Relaxed structures: Ca4N2BrI

In Ca4N2BrI, every Ca atom was replaced by Mg or Cd. Each began in the structure of Ca4N2BrI, and the atoms and the lattice relaxed within its symmetry.

Ca4N2BrI (R-3m), relaxed in optB88-vdW (VASP):
{"group": "R-3m", "cell": {"a": 3.743, "c": 42.258}, "sites": [["Br", "3b", 0, 0, 0.5], ["Ca", "6c", 0, 0, 0.1147], ["Ca", "6c", 0, 0, 0.3911], ["I", "3a", 0, 0, 0], ["N", "6c", 0, 0, 0.2471]]}

Ca4N2BrI (R-3m), relaxed in r2SCAN+SOC (our DFT code):
{"group": "R-3m", "cell": {"a": 3.755, "c": 42.362}, "sites": [["Br", "3b", 0, 0, 0.5], ["Ca", "6c", 0, 0, 0.1147], ["Ca", "6c", 0, 0, 0.3913], ["I", "3a", 0, 0, 0], ["N", "6c", 0, 0, 0.247]]}

Ca4N2BrI (R-3m), relaxed in TM (VASP):
{"group": "R-3m", "cell": {"a": 3.749, "c": 42.163}, "sites": [["Br", "3b", 0, 0, 0.5], ["Ca", "6c", 0, 0, 0.1148], ["Ca", "6c", 0, 0, 0.3907], ["I", "3a", 0, 0, 0], ["N", "6c", 0, 0, 0.2472]]}

Ca4N2BrI (R-3m), relaxed in B3LYP+SOC (our DFT code):
{"group": "R-3m", "cell": {"a": 3.789, "c": 43.044}, "sites": [["Br", "3b", 0, 0, 0.5], ["Ca", "6c", 0, 0, 0.1142], ["Ca", "6c", 0, 0, 0.3916], ["I", "3a", 0, 0, 0], ["N", "6c", 0, 0, 0.2471]]}

Ca4N2BrI (R-3m), relaxed in LDA (CP2K):
{"group": "R-3m", "cell": {"a": 3.691, "c": 41.468}, "sites": [["Br", "3b", 0, 0, 0.5], ["Ca", "6c", 0, 0, 0.1151], ["Ca", "6c", 0, 0, 0.3905], ["I", "3a", 0, 0, 0], ["N", "6c", 0, 0, 0.2472]]}

Mg4N2BrI (R-3m), unstable to distortion according to a learned potential, relaxed in PBEsol (our DFT code):
{"group": "R-3m", "cell": {"a": 3.426, "c": 38.234}, "sites": [["Br", "3b", 0, 0, 0.5], ["I", "3a", 0, 0, 0], ["Mg", "6c", 0, 0, 0.112], ["Mg", "6c", 0, 0, 0.3936], ["N", "6c", 0, 0, 0.2471]]}

Mg4N2BrI (R-3m), unstable to distortion according to a learned potential, relaxed in r2SCAN+SOC (our DFT code):
{"group": "R-3m", "cell": {"a": 3.441, "c": 38.369}, "sites": [["Br", "3b", 0, 0, 0.5], ["I", "3a", 0, 0, 0], ["Mg", "6c", 0, 0, 0.1119], ["Mg", "6c", 0, 0, 0.3939], ["N", "6c", 0, 0, 0.247]]}

Mg4N2BrI (R-3m), unstable to distortion according to a learned potential, relaxed in TM (VASP):
{"group": "R-3m", "cell": {"a": 3.429, "c": 38.013}, "sites": [["Br", "3b", 0, 0, 0.5], ["I", "3a", 0, 0, 0], ["Mg", "6c", 0, 0, 0.1119], ["Mg", "6c", 0, 0, 0.3936], ["N", "6c", 0, 0, 0.2471]]}

Mg4N2BrI (R-3m), unstable to distortion according to a learned potential, relaxed in B3LYP+SOC (our DFT code):
{"group": "R-3m", "cell": {"a": 3.46, "c": 38.913}, "sites": [["Br", "3b", 0, 0, 0.5], ["I", "3a", 0, 0, 0], ["Mg", "6c", 0, 0, 0.1115], ["Mg", "6c", 0, 0, 0.3943], ["N", "6c", 0, 0, 0.247]]}

Mg4N2BrI (R-3m), unstable to distortion according to a learned potential, relaxed in HSE06 (VASP):
{"group": "R-3m", "cell": {"a": 3.427, "c": 38.294}, "sites": [["Br", "3b", 0, 0, 0.5], ["I", "3a", 0, 0, 0], ["Mg", "6c", 0, 0, 0.1117], ["Mg", "6c", 0, 0, 0.3939], ["N", "6c", 0, 0, 0.2471]]}

Mg4N2BrI (R-3m), unstable to distortion according to a learned potential, relaxed in LDA (CP2K):
{"group": "R-3m", "cell": {"a": 3.415, "c": 38.242}, "sites": [["Br", "3b", 0, 0, 0.5], ["I", "3a", 0, 0, 0], ["Mg", "6c", 0, 0, 0.1121], ["Mg", "6c", 0, 0, 0.3935], ["N", "6c", 0, 0, 0.247]]}

Cd4N2BrI (R-3m), unstable to distortion according to a learned potential, relaxed in PBEsol (our DFT code):
{"group": "R-3m", "cell": {"a": 3.646, "c": 39.808}, "sites": [["Br", "3b", 0, 0, 0.5], ["Cd", "6c", 0, 0, 0.1135], ["Cd", "6c", 0, 0, 0.3919], ["I", "3a", 0, 0, 0], ["N", "6c", 0, 0, 0.2472]]}

Cd4N2BrI (R-3m), unstable to distortion according to a learned potential, relaxed in optB88-vdW (VASP):
{"group": "R-3m", "cell": {"a": 3.712, "c": 40.618}, "sites": [["Br", "3b", 0, 0, 0.5], ["Cd", "6c", 0, 0, 0.1136], ["Cd", "6c", 0, 0, 0.392], ["I", "3a", 0, 0, 0], ["N", "6c", 0, 0, 0.2472]]}

Cd4N2BrI (R-3m), unstable to distortion according to a learned potential, relaxed in r2SCAN+SOC (our DFT code):
{"group": "R-3m", "cell": {"a": 3.678, "c": 40.38}, "sites": [["Br", "3b", 0, 0, 0.5], ["Cd", "6c", 0, 0, 0.1134], ["Cd", "6c", 0, 0, 0.3925], ["I", "3a", 0, 0, 0], ["N", "6c", 0, 0, 0.2471]]}

Cd4N2BrI (R-3m), unstable to distortion according to a learned potential, relaxed in TM (VASP):
{"group": "R-3m", "cell": {"a": 3.677, "c": 39.921}, "sites": [["Br", "3b", 0, 0, 0.5], ["Cd", "6c", 0, 0, 0.1132], ["Cd", "6c", 0, 0, 0.3918], ["I", "3a", 0, 0, 0], ["N", "6c", 0, 0, 0.2474]]}

Cd4N2BrI (R-3m), unstable to distortion according to a learned potential, relaxed in B3LYP+SOC (our DFT code):
{"group": "R-3m", "cell": {"a": 3.726, "c": 41.506}, "sites": [["Br", "3b", 0, 0, 0.5], ["Cd", "6c", 0, 0, 0.1133], ["Cd", "6c", 0, 0, 0.3931], ["I", "3a", 0, 0, 0], ["N", "6c", 0, 0, 0.2469]]}

Cd4N2BrI (R-3m), unstable to distortion according to a learned potential, relaxed in HSE06 (our DFT code):
{"group": "R-3m", "cell": {"a": 3.671, "c": 40.314}, "sites": [["Br", "3b", 0, 0, 0.5], ["Cd", "6c", 0, 0, 0.113], ["Cd", "6c", 0, 0, 0.3919], ["I", "3a", 0, 0, 0], ["N", "6c", 0, 0, 0.2473]]}

Cd4N2BrI (R-3m), unstable to distortion according to a learned potential, relaxed in LDA (CP2K):
{"group": "R-3m", "cell": {"a": 3.635, "c": 39.525}, "sites": [["Br", "3b", 0, 0, 0.5], ["Cd", "6c", 0, 0, 0.1139], ["Cd", "6c", 0, 0, 0.3918], ["I", "3a", 0, 0, 0], ["N", "6c", 0, 0, 0.2471]]}

Cd4N2BrI (R-3m), held on the lattice of Ca4N2BrI, relaxed in r2SCAN (our DFT code):
{"group": "R-3m", "cell": {"a": 3.756, "c": 42.357}, "sites": [["Br", "3b", 0, 0, 0.5], ["Cd", "6c", 0, 0, 0.1127], ["Cd", "6c", 0, 0, 0.3934], ["I", "3a", 0, 0, 0], ["N", "6c", 0, 0, 0.247]]}

Cd4N2BrI (R-3m), held on the lattice of Ca4N2BrI, relaxed in PBEsol (our DFT code):
{"group": "R-3m", "cell": {"a": 3.713, "c": 42.034}, "sites": [["Br", "3b", 0, 0, 0.5], ["Cd", "6c", 0, 0, 0.1129], ["Cd", "6c", 0, 0, 0.3932], ["I", "3a", 0, 0, 0], ["N", "6c", 0, 0, 0.247]]}

Cd4N2BrI (R-3m), held on the lattice of Ca4N2BrI, relaxed in r2SCAN+SOC (our DFT code):
{"group": "R-3m", "cell": {"a": 3.755, "c": 42.363}, "sites": [["Br", "3b", 0, 0, 0.5], ["Cd", "6c", 0, 0, 0.1128], ["Cd", "6c", 0, 0, 0.3936], ["I", "3a", 0, 0, 0], ["N", "6c", 0, 0, 0.2469]]}

Cd4N2BrI (R-3m), held on the lattice of Ca4N2BrI, relaxed in TM (VASP):
{"group": "R-3m", "cell": {"a": 3.749, "c": 42.17}, "sites": [["Br", "3b", 0, 0, 0.5], ["Cd", "6c", 0, 0, 0.1126], ["Cd", "6c", 0, 0, 0.3931], ["I", "3a", 0, 0, 0], ["N", "6c", 0, 0, 0.2472]]}

Cd4N2BrI (R-3m), held on the lattice of Ca4N2BrI, relaxed in B3LYP+SOC (our DFT code):
{"group": "R-3m", "cell": {"a": 3.789, "c": 43.048}, "sites": [["Br", "3b", 0, 0, 0.5], ["Cd", "6c", 0, 0, 0.1128], ["Cd", "6c", 0, 0, 0.3939], ["I", "3a", 0, 0, 0], ["N", "6c", 0, 0, 0.2469]]}

Cd4N2BrI (R-3m), held on the lattice of Ca4N2BrI, relaxed in HSE06 (our DFT code):
{"group": "R-3m", "cell": {"a": 3.751, "c": 42.547}, "sites": [["Br", "3b", 0, 0, 0.5], ["Cd", "6c", 0, 0, 0.1124], ["Cd", "6c", 0, 0, 0.3934], ["I", "3a", 0, 0, 0], ["N", "6c", 0, 0, 0.2471]]}

Cd4N2BrI (R-3m), held on the lattice of Ca4N2BrI, relaxed in LDA (CP2K):
{"group": "R-3m", "cell": {"a": 3.691, "c": 41.468}, "sites": [["Br", "3b", 0, 0, 0.5], ["Cd", "6c", 0, 0, 0.1134], ["Cd", "6c", 0, 0, 0.3929], ["I", "3a", 0, 0, 0], ["N", "6c", 0, 0, 0.2469]]}
